Relaxed structures from a DFT study of As on Si's site at the C core of the basal 90° Shockley partial in SiC (P63mc)

They can include metastable forms and reference structures, such as a clean host or a free molecule. Learned potentials proposed many of the starting structures, and made any amorphous part.

The defect in the dipole's cell (AsC448Si447, charge +1), relaxed in r2SCAN:
896
Lattice="19.5527 -20.1928 -1.5565 17.7566 20.1928 1.5522 0 0 12.3107" pbc="T T T"
Si 8.973 -2.384 -0.186
C 8.89 -5.504 -0.063
C 17.58 -17.966 -0.014
Si 19.372 -17.346 -0.009
C 19.456 -15.45 -0.01
Si 15.94 -14.806 -0.012
Si 21.247 -14.826 -0.011
C 15.971 -12.907 -0.012
C 21.285 -12.922 -0.013
Si 14.202 -12.311 -0.017
Si 19.518 -12.293 -0.014
Si 24.855 -12.31 -0.02
C 14.185 -10.419 -0.045
C 19.525 -10.398 -0.011
C 24.866 -10.398 -0.014
Si 12.397 -9.785 -0.02
Si 17.764 -9.758 -0.034
Si 23.088 -9.755 -0.012
Si 28.434 -9.76 -0.016
C 12.41 -7.916 -0.019
C 17.721 -7.872 -0.012
C 23.076 -7.844 -0.009
C 28.442 -7.831 -0.009
Si 8.879 -7.351 -0.036
Si 14.156 -7.265 -0.036
Si 19.499 -7.236 -0.011
Si 24.861 -7.197 -0.008
Si 30.236 -7.205 -0.017
C 14.13 -5.401 -0.009
C 19.436 -5.35 -0.008
C 24.829 -5.286 -0.003
C 30.261 -5.288 -0.021
Si 10.641 -4.884 -0.02
Si 5.408 -4.812 -0.022
Si 15.876 -4.741 -0.01
Si 21.204 -4.704 -0.009
Si 32.082 -4.69 -0.011
Si 26.62 -4.618 0.031
C 10.653 -3.055 -0.009
C 5.492 -2.926 -0.019
C 15.773 -2.856 0
C 21.085 -2.81 -0.011
C 32.164 -2.783 -0.016
Si 3.79 -2.238 0.01
Si 13.988 -2.249 0.002
Si 19.267 -2.195 -0.006
Si 24.642 -2.115 0.012
Si 30.375 -2.109 -0.028
C 13.784 -0.365 0.027
C 19.055 -0.312 -0.003
C 36.012 -0.304 -0.005
C 26.563 -2.683 0.092
C 4.056 -0.346 0.071
Si 5.933 0.244 0.122
Si 11.99 0.232 0.07
Si 27.168 0.536 0.371
Si 9.405 0.207 1.201
C 8.073 -3.027 1.362
Si 25.077 0.534 1.404
C 8.968 2.096 1.413
C 20.233 -17.98 1.533
C 22.121 -15.466 1.53
C 16.808 -15.433 1.527
Si 23.922 -14.852 1.522
Si 18.589 -14.817 1.528
C 13.324 -12.885 1.528
C 18.628 -12.914 1.527
C 23.954 -12.939 1.522
Si 16.864 -12.317 1.527
Si 22.182 -12.296 1.526
C 11.547 -10.412 1.526
C 16.898 -10.415 1.527
C 22.192 -10.395 1.527
C 27.54 -10.408 1.523
Si 9.762 -9.807 1.523
As 15.084 -9.779 1.527
Si 20.416 -9.76 1.528
Si 25.762 -9.754 1.525
C 9.764 -7.943 1.511
C 15.063 -7.854 1.525
C 20.392 -7.861 1.529
C 25.762 -7.831 1.53
Si 11.522 -7.318 1.526
Si 16.852 -7.238 1.529
Si 22.172 -7.224 1.53
Si 27.55 -7.187 1.535
C 6.257 -5.456 1.515
C 11.509 -5.462 1.529
C 16.772 -5.367 1.531
C 22.119 -5.33 1.531
C 27.557 -5.267 1.547
Si 8.027 -4.875 1.456
Si 13.237 -4.78 1.529
Si 18.532 -4.72 1.532
Si 23.894 -4.675 1.534
Si 29.385 -4.656 1.533
C 2.89 -2.871 1.541
C 13.168 -2.895 1.541
C 18.412 -2.832 1.534
C 23.775 -2.781 1.536
C 29.455 -2.759 1.533
Si 6.372 -2.357 1.526
Si 11.394 -2.307 1.525
Si 16.61 -2.212 1.541
Si 21.939 -2.174 1.533
Si 33.118 -2.175 1.527
C 21.691 -0.293 1.53
C 33.361 -0.281 1.501
Si 19.893 0.33 1.54
Si 35.163 0.333 1.524
Si 29.926 0.392 1.524
C 14.382 2.179 1.549
C 19.724 2.221 1.541
Si 5.183 2.797 1.544
Si 10.753 2.759 1.515
Si 16.153 2.823 1.545
Si 21.467 2.865 1.539
Si 31.857 2.888 1.544
C 5.25 4.698 1.535
C 10.688 4.661 1.53
C 16.067 4.713 1.542
C 21.395 4.749 1.544
C 31.921 4.779 1.543
Si 7.058 5.309 1.508
Si 12.47 5.317 1.539
Si 17.837 5.356 1.542
Si 28.423 5.454 1.548
C 7.078 7.231 1.527
C 12.444 7.228 1.54
C 17.798 7.251 1.543
C 23.118 7.282 1.547
C 28.425 7.321 1.542
Si 10.655 7.855 1.537
Si 16.012 7.871 1.542
Si 21.34 7.887 1.544
Si 26.646 7.913 1.548
C 10.658 9.773 1.542
C 16.007 9.765 1.543
C 21.328 9.765 1.542
C 26.643 9.775 1.538
Si 14.229 10.403 1.544
Si 19.557 10.396 1.543
Si 24.863 10.383 1.539
C 14.252 12.309 1.547
C 19.572 12.287 1.544
C 24.866 12.25 1.535
Si 16.041 12.93 1.546
Si 21.346 12.899 1.542
C 16.097 14.824 1.549
C 21.39 14.781 1.543
Si 17.892 15.449 1.549
Si 27.661 -2.094 1.608
C 11.155 -0.42 1.592
C 1.346 -0.317 1.551
C 16.391 -0.33 1.558
Si 3.153 0.302 1.568
Si 14.57 0.288 1.582
C 3.354 2.194 1.551
C 30.082 2.288 1.558
C 24.909 2.386 1.551
Si 26.66 2.989 1.602
C 26.663 4.846 1.573
Si 23.145 5.403 1.551
C 18.006 17.346 1.555
Si 16.257 17.993 1.552
C 28.156 -0.239 1.738
C 6.746 -0.522 1.758
C 8.278 -0.526 2.471
Si 8.807 -2.355 2.905
Si 8.879 -7.338 3.046
C 8.879 -5.48 3.019
Si 10.615 -4.828 3.05
Si 24.683 -2.119 3.044
C 24.409 -0.237 3.001
C 30.82 -0.249 3.015
Si 22.553 0.36 3.049
Si 7.942 2.72 2.972
C 7.955 4.643 3.026
C 17.576 -17.965 3.066
Si 19.369 -17.345 3.07
C 19.454 -15.449 3.068
Si 15.951 -14.793 3.069
Si 21.245 -14.825 3.067
C 15.977 -12.9 3.068
C 21.284 -12.921 3.065
Si 14.204 -12.313 3.074
Si 19.517 -12.292 3.069
Si 24.857 -12.312 3.058
C 14.187 -10.422 3.1
C 19.524 -10.398 3.067
C 24.868 -10.399 3.064
Si 12.4 -9.789 3.07
Si 17.764 -9.76 3.09
Si 23.088 -9.756 3.066
Si 28.434 -9.759 3.064
C 12.417 -7.926 3.059
C 17.72 -7.874 3.069
C 23.077 -7.845 3.068
C 28.442 -7.83 3.074
Si 14.158 -7.266 3.087
Si 19.498 -7.237 3.07
Si 24.861 -7.199 3.069
Si 30.236 -7.205 3.076
C 14.133 -5.402 3.064
C 19.434 -5.352 3.071
C 24.832 -5.289 3.069
C 30.263 -5.288 3.084
Si 5.408 -4.817 3.064
Si 15.875 -4.739 3.073
Si 21.202 -4.706 3.07
Si 32.089 -4.697 3.074
Si 26.623 -4.62 3.076
C 5.497 -2.94 3.072
C 10.575 -2.936 3.056
C 15.77 -2.852 3.077
C 21.079 -2.815 3.07
C 32.183 -2.802 3.079
C 26.571 -2.688 3.079
Si 3.785 -2.248 3.08
Si 13.979 -2.243 3.085
Si 19.264 -2.196 3.074
Si 30.413 -2.113 3.07
C 13.699 -0.365 3.139
C 3.974 -0.35 3.11
C 19.045 -0.315 3.072
C 36.002 -0.302 3.075
Si 5.767 0.241 3.146
Si 0.505 0.319 3.094
Si 17.247 0.314 3.085
Si 32.564 0.358 3.052
C 6.069 2.131 3.067
C 11.662 2.121 3.086
C 17.069 2.205 3.081
C 22.353 2.246 3.081
C 32.711 2.255 3.077
C 27.525 2.376 3.149
Si 2.489 2.829 3.093
Si 13.453 2.784 3.089
Si 18.824 2.845 3.078
Si 24.069 2.929 3.101
Si 34.486 2.865 3.077
Si 29.275 2.995 3.093
C 13.377 4.682 3.08
C 18.74 4.731 3.08
C 24.029 4.801 3.1
C 29.298 4.85 3.083
Si 9.759 5.281 3.065
Si 15.157 5.337 3.082
Si 20.499 5.374 3.082
Si 25.78 5.443 3.107
Si 31.067 5.425 3.082
C 9.758 7.209 3.075
C 15.122 7.24 3.081
C 20.463 7.262 3.082
C 25.769 7.31 3.091
Si 7.979 7.864 3.069
Si 13.333 7.862 3.081
Si 18.682 7.879 3.081
Si 23.991 7.903 3.085
Si 29.303 7.913 3.082
C 13.332 9.768 3.083
C 18.672 9.766 3.082
C 23.983 9.769 3.079
Si 11.554 10.42 3.081
Si 16.898 10.4 3.082
Si 22.209 10.391 3.08
C 11.569 12.344 3.085
C 16.919 12.298 3.084
C 22.217 12.27 3.08
Si 18.699 12.918 3.084
Si 23.988 12.869 3.073
Si 13.367 12.951 3.084
C 18.754 14.808 3.086
C 13.412 14.852 3.085
Si 20.539 15.427 3.084
Si 15.223 15.467 3.087
C 15.329 17.366 3.089
Si 18.912 17.978 3.095
Si 11.82 0.223 3.187
Si 27.875 0.563 3.444
Si 8.34 0.215 4.293
C 8.058 -3.006 4.495
Si 29.969 0.538 4.473
C 8.796 2.082 4.503
C 20.232 -17.979 4.608
Si 22.039 -17.361 4.611
C 22.12 -15.464 4.604
C 16.805 -15.435 4.607
Si 18.586 -14.814 4.608
Si 23.922 -14.85 4.597
C 13.32 -12.892 4.611
C 18.623 -12.914 4.606
C 23.954 -12.938 4.597
Si 16.86 -12.287 4.611
Si 22.182 -12.296 4.603
C 11.547 -10.413 4.607
C 16.86 -10.398 4.608
C 22.192 -10.395 4.605
C 27.539 -10.409 4.6
Si 9.765 -9.808 4.6
Si 15.094 -9.768 4.632
Si 20.416 -9.76 4.609
Si 25.762 -9.753 4.603
C 9.765 -7.946 4.584
C 15.063 -7.89 4.605
C 20.393 -7.86 4.607
C 25.761 -7.829 4.608
Si 11.521 -7.319 4.594
Si 16.827 -7.249 4.611
Si 22.174 -7.221 4.608
Si 27.546 -7.178 4.613
C 6.258 -5.462 4.597
C 11.507 -5.458 4.582
C 16.772 -5.369 4.609
C 22.125 -5.325 4.608
C 27.534 -5.243 4.626
Si 8.019 -4.866 4.556
Si 13.245 -4.791 4.607
Si 18.528 -4.722 4.611
Si 23.905 -4.668 4.607
Si 29.34 -4.605 4.609
C 2.892 -2.865 4.621
C 13.182 -2.916 4.613
C 18.411 -2.833 4.613
C 23.809 -2.766 4.599
C 29.337 -2.63 4.606
Si 11.414 -2.361 4.626
Si 6.376 -2.298 4.608
Si 16.612 -2.213 4.617
Si 21.95 -2.171 4.603
Si 33.129 -2.176 4.609
C 1.361 -0.317 4.641
C 16.405 -0.33 4.623
C 21.692 -0.293 4.58
C 33.362 -0.282 4.607
Si 14.595 0.29 4.64
Si 19.891 0.329 4.601
Si 35.16 0.334 4.618
Si 25.117 0.386 4.6
C 3.369 2.188 4.635
C 14.397 2.181 4.623
C 19.719 2.22 4.616
C 24.956 2.284 4.632
C 30.14 2.39 4.622
Si 10.683 2.687 4.598
Si 5.203 2.782 4.628
Si 16.161 2.826 4.62
Si 21.461 2.865 4.617
Si 31.891 2.931 4.618
C 10.655 4.62 4.61
C 5.257 4.688 4.616
C 16.072 4.715 4.619
C 21.392 4.751 4.62
C 26.661 4.833 4.649
C 31.94 4.808 4.62
Si 7.065 5.295 4.588
Si 12.453 5.297 4.616
Si 17.84 5.357 4.619
Si 23.138 5.416 4.627
Si 28.422 5.443 4.632
C 7.081 7.223 4.604
C 12.436 7.217 4.618
C 17.799 7.252 4.62
C 23.114 7.29 4.624
C 28.425 7.314 4.623
Si 10.653 7.856 4.614
Si 16.014 7.871 4.62
Si 21.337 7.89 4.621
Si 26.647 7.912 4.626
C 10.658 9.774 4.619
C 16.007 9.766 4.621
C 21.327 9.767 4.62
C 26.642 9.773 4.616
Si 14.23 10.405 4.621
Si 19.556 10.397 4.621
Si 24.864 10.385 4.617
C 14.252 12.312 4.623
C 19.571 12.287 4.622
C 24.867 12.254 4.611
Si 16.041 12.931 4.623
Si 21.345 12.898 4.62
C 16.096 14.825 4.625
C 21.389 14.779 4.621
Si 17.892 15.451 4.626
C 18.005 17.349 4.632
Si 16.254 17.993 4.63
Si 27.38 -2.065 4.674
C 6.595 -0.402 4.688
Si 3.181 0.297 4.667
Si 26.667 2.97 4.676
C 11.025 -0.533 4.836
C 26.893 -0.233 4.799
C 9.483 -0.554 5.512
Si 8.973 -2.384 5.97
C 17.58 -17.966 6.142
Si 19.372 -17.345 6.147
C 19.456 -15.449 6.146
Si 15.939 -14.8 6.145
Si 21.246 -14.826 6.145
C 15.97 -12.906 6.145
C 21.284 -12.921 6.143
Si 14.206 -12.281 6.147
Si 19.516 -12.29 6.145
Si 24.855 -12.31 6.136
C 14.201 -10.404 6.145
C 19.522 -10.396 6.144
C 24.866 -10.398 6.141
Si 12.424 -9.789 6.145
Si 17.749 -9.764 6.149
Si 23.087 -9.755 6.144
Si 28.434 -9.76 6.14
C 12.411 -7.917 6.136
C 17.721 -7.872 6.145
C 23.076 -7.844 6.146
C 28.442 -7.831 6.147
Si 8.879 -7.352 6.121
Si 14.167 -7.277 6.148
Si 19.493 -7.238 6.147
Si 24.86 -7.197 6.147
Si 30.236 -7.205 6.139
C 8.89 -5.504 6.092
C 14.13 -5.405 6.146
C 19.436 -5.35 6.148
C 30.261 -5.288 6.135
Si 10.641 -4.884 6.137
Si 5.408 -4.812 6.134
Si 21.203 -4.704 6.147
Si 32.082 -4.69 6.144
C 10.653 -3.055 6.146
C 5.492 -2.926 6.136
C 21.085 -2.811 6.144
C 32.164 -2.783 6.139
Si 19.266 -2.195 6.15
Si 30.375 -2.109 6.127
C 24.232 -0.261 6.104
C 30.642 -0.216 6.08
Si 22.488 0.351 6.129
Si 32.497 0.368 6.125
C 11.689 2.122 6.141
Si 7.953 2.724 6.09
C 7.958 4.646 6.126
Si 9.76 5.284 6.144
Si 7.979 7.864 6.147
C 24.829 -5.286 6.152
Si 15.874 -4.744 6.15
Si 26.62 -4.618 6.187
C 15.773 -2.856 6.156
C 26.563 -2.683 6.247
Si 3.79 -2.238 6.166
Si 13.988 -2.25 6.159
Si 24.642 -2.116 6.168
C 13.784 -0.365 6.182
C 4.056 -0.346 6.226
C 19.055 -0.312 6.152
C 36.012 -0.304 6.15
Si 11.99 0.231 6.226
Si 0.501 0.321 6.168
Si 17.241 0.313 6.166
C 6.1 2.141 6.184
C 17.067 2.204 6.162
C 22.344 2.246 6.151
C 32.699 2.256 6.156
C 27.513 2.353 6.227
Si 13.465 2.796 6.153
Si 18.824 2.842 6.158
Si 24.063 2.933 6.155
Si 29.266 2.943 6.176
Si 34.482 2.863 6.159
C 13.382 4.689 6.155
C 18.74 4.729 6.159
C 24.026 4.802 6.159
C 29.292 4.819 6.169
Si 15.16 5.34 6.156
Si 20.499 5.373 6.16
Si 25.78 5.441 6.181
Si 31.06 5.416 6.163
C 9.759 7.212 6.152
C 15.124 7.241 6.158
C 20.463 7.262 6.16
C 25.768 7.309 6.167
Si 13.334 7.861 6.156
Si 18.682 7.879 6.16
Si 23.991 7.902 6.163
Si 29.304 7.914 6.161
C 13.334 9.766 6.158
C 18.672 9.765 6.16
C 23.983 9.769 6.157
Si 11.556 10.415 6.159
Si 16.898 10.4 6.16
Si 22.209 10.39 6.158
C 11.575 12.333 6.163
C 16.919 12.298 6.162
C 22.217 12.27 6.157
Si 13.37 12.949 6.164
Si 18.699 12.919 6.161
Si 23.989 12.866 6.152
C 13.418 14.848 6.167
C 18.754 14.809 6.164
Si 20.539 15.43 6.163
Si 15.226 15.465 6.166
C 15.336 17.364 6.169
Si 18.914 17.979 6.175
Si 5.933 0.244 6.278
Si 27.168 0.536 6.527
Si 9.405 0.206 7.357
C 8.073 -3.027 7.517
Si 8.028 -4.875 7.612
Si 25.077 0.534 7.559
C 8.968 2.096 7.568
C 20.233 -17.98 7.689
C 22.121 -15.466 7.685
C 16.807 -15.433 7.683
Si 23.922 -14.851 7.677
Si 18.586 -14.811 7.683
C 13.325 -12.884 7.683
C 18.623 -12.913 7.683
C 23.954 -12.939 7.677
Si 16.859 -12.284 7.682
Si 22.181 -12.296 7.681
C 11.548 -10.412 7.681
C 16.859 -10.399 7.682
C 22.192 -10.394 7.682
C 27.54 -10.408 7.678
Si 9.768 -9.807 7.679
Si 15.086 -9.775 7.682
Si 20.413 -9.761 7.683
Si 25.762 -9.754 7.68
C 9.764 -7.943 7.666
C 15.063 -7.894 7.681
C 20.391 -7.862 7.685
C 25.762 -7.831 7.685
Si 11.525 -7.322 7.681
Si 16.825 -7.252 7.684
Si 22.17 -7.224 7.685
Si 27.55 -7.187 7.69
C 6.257 -5.456 7.67
C 11.509 -5.463 7.684
C 16.772 -5.37 7.687
C 22.118 -5.33 7.687
C 27.557 -5.267 7.702
Si 13.239 -4.782 7.684
Si 18.528 -4.723 7.687
Si 23.893 -4.675 7.689
Si 29.385 -4.656 7.688
C 2.89 -2.871 7.697
C 13.168 -2.895 7.696
C 18.412 -2.832 7.689
C 23.775 -2.781 7.691
C 29.455 -2.759 7.689
Si 6.373 -2.357 7.681
Si 11.395 -2.308 7.681
Si 16.611 -2.213 7.696
Si 21.939 -2.174 7.688
Si 33.118 -2.175 7.683
C 11.155 -0.42 7.747
C 1.346 -0.317 7.707
C 16.391 -0.33 7.713
C 21.691 -0.293 7.686
C 33.361 -0.281 7.656
Si 3.153 0.302 7.723
Si 14.57 0.288 7.738
Si 19.893 0.33 7.695
Si 35.163 0.334 7.68
Si 29.926 0.392 7.68
C 3.354 2.194 7.706
C 14.382 2.179 7.705
C 19.724 2.221 7.697
C 30.083 2.288 7.714
C 24.909 2.386 7.707
Si 5.183 2.797 7.7
Si 10.753 2.759 7.67
Si 16.153 2.823 7.7
Si 21.467 2.865 7.695
Si 31.857 2.89 7.7
C 5.25 4.698 7.691
C 10.688 4.661 7.686
C 16.067 4.713 7.697
C 21.395 4.749 7.7
C 26.663 4.845 7.729
C 31.921 4.779 7.699
Si 7.058 5.309 7.664
Si 12.47 5.317 7.694
Si 17.837 5.356 7.697
Si 23.145 5.403 7.706
Si 28.423 5.454 7.704
C 7.078 7.231 7.682
C 12.444 7.228 7.696
C 17.798 7.251 7.698
C 23.118 7.282 7.702
C 28.424 7.321 7.698
Si 10.655 7.855 7.693
Si 16.012 7.871 7.698
Si 21.34 7.887 7.699
Si 26.647 7.913 7.704
C 10.658 9.773 7.697
C 16.007 9.765 7.699
C 21.328 9.765 7.697
C 26.642 9.775 7.694
Si 14.229 10.403 7.699
Si 19.557 10.396 7.698
Si 24.863 10.383 7.695
C 14.252 12.309 7.702
C 19.572 12.287 7.699
C 24.866 12.25 7.69
Si 16.041 12.93 7.702
Si 21.346 12.899 7.697
C 16.097 14.824 7.704
C 21.39 14.781 7.698
Si 17.892 15.449 7.704
C 18.006 17.346 7.711
Si 16.257 17.993 7.708
Si 27.661 -2.094 7.763
Si 26.66 2.989 7.758
C 6.746 -0.522 7.913
C 28.155 -0.239 7.893
C 8.278 -0.526 8.627
Si 8.807 -2.355 9.06
Si 7.942 2.72 9.127
C 17.576 -17.965 9.221
Si 19.368 -17.344 9.225
C 19.453 -15.448 9.223
Si 15.95 -14.786 9.222
Si 21.244 -14.824 9.222
C 15.977 -12.898 9.222
C 21.283 -12.921 9.22
Si 14.209 -12.283 9.22
Si 19.515 -12.29 9.221
Si 24.857 -12.312 9.213
C 14.203 -10.407 9.22
C 19.521 -10.396 9.223
C 24.867 -10.399 9.219
Si 12.427 -9.793 9.216
Si 17.748 -9.765 9.217
Si 23.088 -9.756 9.221
Si 28.434 -9.759 9.22
C 12.418 -7.927 9.214
C 17.72 -7.874 9.223
C 23.077 -7.845 9.223
C 28.442 -7.83 9.229
Si 8.879 -7.339 9.199
Si 14.169 -7.278 9.213
Si 19.492 -7.239 9.223
Si 24.861 -7.199 9.224
Si 30.236 -7.205 9.231
C 8.878 -5.48 9.175
C 14.133 -5.405 9.219
C 19.434 -5.352 9.226
C 24.832 -5.289 9.225
C 30.263 -5.288 9.24
Si 5.409 -4.817 9.22
Si 10.615 -4.828 9.203
Si 15.874 -4.742 9.224
Si 21.201 -4.706 9.225
Si 32.089 -4.697 9.23
Si 26.623 -4.62 9.231
C 5.497 -2.94 9.228
C 10.575 -2.936 9.211
C 15.77 -2.852 9.233
C 21.079 -2.815 9.226
C 32.183 -2.802 9.234
C 26.571 -2.688 9.234
Si 3.786 -2.248 9.236
Si 13.979 -2.243 9.24
Si 19.264 -2.197 9.229
Si 24.683 -2.12 9.2
Si 30.413 -2.113 9.226
C 19.045 -0.315 9.228
C 36.002 -0.302 9.231
C 24.409 -0.237 9.156
C 30.82 -0.249 9.17
Si 0.505 0.319 9.249
Si 17.247 0.313 9.24
Si 22.553 0.36 9.204
Si 32.564 0.358 9.208
C 6.069 2.131 9.223
C 11.662 2.121 9.241
C 17.069 2.205 9.237
C 22.353 2.246 9.236
C 32.711 2.255 9.232
Si 2.489 2.829 9.248
Si 13.453 2.784 9.244
Si 18.824 2.845 9.234
Si 34.486 2.867 9.232
Si 29.275 2.996 9.249
C 7.955 4.643 9.181
C 13.377 4.682 9.235
C 18.74 4.731 9.235
C 29.299 4.85 9.238
Si 9.759 5.281 9.22
Si 15.157 5.337 9.237
Si 20.499 5.374 9.237
Si 31.068 5.432 9.237
C 9.758 7.209 9.23
C 15.122 7.24 9.237
C 20.462 7.262 9.237
C 25.768 7.31 9.246
Si 7.979 7.864 9.225
Si 13.333 7.862 9.237
Si 18.682 7.879 9.237
Si 23.991 7.903 9.241
Si 29.307 7.916 9.237
C 13.332 9.768 9.238
C 18.672 9.766 9.237
C 23.983 9.769 9.235
Si 11.554 10.42 9.237
Si 16.898 10.4 9.238
Si 22.209 10.391 9.236
C 11.569 12.344 9.24
C 16.919 12.298 9.24
C 22.217 12.27 9.235
Si 18.699 12.918 9.239
Si 23.988 12.869 9.228
Si 13.367 12.951 9.239
C 18.754 14.808 9.242
C 13.412 14.852 9.241
Si 20.539 15.427 9.24
Si 15.223 15.467 9.243
C 15.329 17.366 9.244
C 13.699 -0.365 9.295
C 3.974 -0.35 9.265
Si 5.767 0.241 9.301
Si 11.82 0.223 9.342
C 27.526 2.376 9.304
Si 24.069 2.929 9.256
C 24.029 4.8 9.256
Si 25.78 5.443 9.262
Si 18.912 17.978 9.25
Si 27.875 0.563 9.599
Si 8.34 0.215 10.448
Si 29.97 0.538 10.628
Si 15.094 -9.768 10.732
C 9.765 -7.946 10.739
Si 11.521 -7.319 10.739
C 11.507 -5.457 10.737
Si 8.019 -4.866 10.711
C 8.058 -3.006 10.651
C 21.692 -0.293 10.735
C 8.796 2.082 10.658
Si 7.065 5.295 10.743
C 20.232 -17.979 10.763
Si 22.039 -17.361 10.766
C 22.12 -15.464 10.759
C 16.805 -15.435 10.761
Si 18.586 -14.814 10.762
Si 23.922 -14.85 10.752
C 13.32 -12.892 10.758
C 18.623 -12.914 10.761
C 23.954 -12.938 10.753
Si 16.861 -12.287 10.758
Si 22.182 -12.296 10.757
C 11.547 -10.413 10.755
C 16.86 -10.398 10.761
C 22.192 -10.395 10.76
C 27.539 -10.409 10.755
Si 9.765 -9.808 10.752
Si 20.416 -9.76 10.758
Si 25.762 -9.753 10.758
C 15.063 -7.89 10.758
C 20.393 -7.86 10.762
C 25.761 -7.829 10.763
Si 16.827 -7.248 10.757
Si 22.174 -7.221 10.762
Si 27.546 -7.178 10.768
C 6.258 -5.462 10.752
C 16.772 -5.369 10.764
C 22.125 -5.325 10.764
C 27.535 -5.243 10.781
Si 13.245 -4.791 10.755
Si 18.528 -4.722 10.764
Si 23.905 -4.668 10.762
Si 29.34 -4.605 10.765
C 2.892 -2.865 10.776
C 13.182 -2.916 10.768
C 18.411 -2.833 10.768
C 23.809 -2.766 10.754
C 29.337 -2.63 10.761
Si 11.414 -2.361 10.781
Si 6.376 -2.298 10.764
Si 16.612 -2.213 10.771
Si 21.95 -2.171 10.758
Si 33.129 -2.176 10.765
Si 27.38 -2.065 10.829
C 6.595 -0.402 10.843
C 1.361 -0.317 10.796
C 16.405 -0.33 10.779
C 33.362 -0.282 10.762
Si 3.181 0.297 10.822
Si 14.595 0.29 10.795
Si 19.891 0.329 10.757
Si 35.16 0.335 10.773
Si 25.117 0.386 10.755
C 3.369 2.188 10.79
C 14.397 2.181 10.778
C 19.719 2.22 10.771
C 24.956 2.284 10.788
C 30.141 2.39 10.777
Si 10.683 2.687 10.754
Si 5.203 2.782 10.783
Si 16.161 2.826 10.776
Si 21.461 2.865 10.772
Si 31.891 2.932 10.773
Si 26.667 2.971 10.831
C 10.655 4.62 10.765
C 5.257 4.688 10.771
C 16.072 4.715 10.775
C 21.392 4.751 10.776
C 26.661 4.832 10.804
C 31.941 4.808 10.774
Si 12.453 5.297 10.771
Si 17.84 5.357 10.775
Si 23.138 5.416 10.782
Si 28.423 5.444 10.786
C 7.081 7.223 10.76
C 12.436 7.217 10.773
C 17.799 7.252 10.775
C 23.114 7.29 10.779
C 28.424 7.314 10.778
Si 10.653 7.856 10.77
Si 16.014 7.871 10.775
Si 21.337 7.89 10.777
Si 26.647 7.912 10.781
C 10.658 9.774 10.774
C 16.007 9.766 10.776
C 21.327 9.767 10.775
C 26.642 9.773 10.77
Si 14.23 10.405 10.776
Si 19.556 10.397 10.776
Si 24.865 10.384 10.772
C 14.252 12.312 10.778
C 19.571 12.287 10.777
C 24.867 12.254 10.767
Si 16.041 12.931 10.778
Si 21.345 12.898 10.775
C 16.096 14.825 10.781
C 21.389 14.779 10.776
Si 17.892 15.451 10.781
C 18.005 17.349 10.788
Si 16.254 17.993 10.785
C 11.025 -0.533 10.991
C 26.893 -0.233 10.955
C 9.483 -0.554 11.668
C 30.642 -0.216 12.235
Si 7.953 2.724 12.246
C 24.232 -0.261 12.259
Si 0.501 0.321 12.323
Si 17.241 0.313 12.321
Si 22.488 0.351 12.285
Si 32.497 0.368 12.28
C 6.1 2.141 12.339
C 11.689 2.122 12.297
C 17.067 2.204 12.317
C 22.344 2.246 12.307
C 32.699 2.256 12.311
Si 13.465 2.797 12.308
Si 18.824 2.842 12.314
Si 24.063 2.933 12.31
Si 29.266 2.943 12.331
Si 34.482 2.863 12.313
C 7.958 4.646 12.281
C 13.382 4.689 12.311
C 18.74 4.729 12.314
C 24.026 4.802 12.314
C 29.292 4.819 12.324
Si 9.76 5.284 12.3
Si 15.16 5.34 12.311
Si 20.499 5.373 12.315
Si 25.78 5.441 12.336
Si 31.06 5.416 12.313
C 9.759 7.212 12.307
C 15.124 7.241 12.313
C 20.463 7.262 12.316
C 25.768 7.309 12.322
Si 7.979 7.864 12.302
Si 13.334 7.861 12.311
Si 18.682 7.879 12.315
Si 23.991 7.902 12.318
Si 29.304 7.914 12.313
C 13.334 9.766 12.313
C 18.672 9.765 12.315
C 23.983 9.769 12.312
Si 11.556 10.415 12.314
Si 16.898 10.4 12.315
Si 22.209 10.39 12.313
C 11.575 12.333 12.318
C 16.919 12.298 12.317
C 22.217 12.27 12.313
Si 13.37 12.949 12.319
Si 18.699 12.919 12.316
Si 23.989 12.866 12.307
C 13.418 14.848 12.323
C 18.754 14.809 12.319
Si 20.539 15.43 12.318
Si 15.226 15.465 12.321
C 15.336 17.364 12.325
Si 18.914 17.979 12.33
C 27.513 2.353 12.383
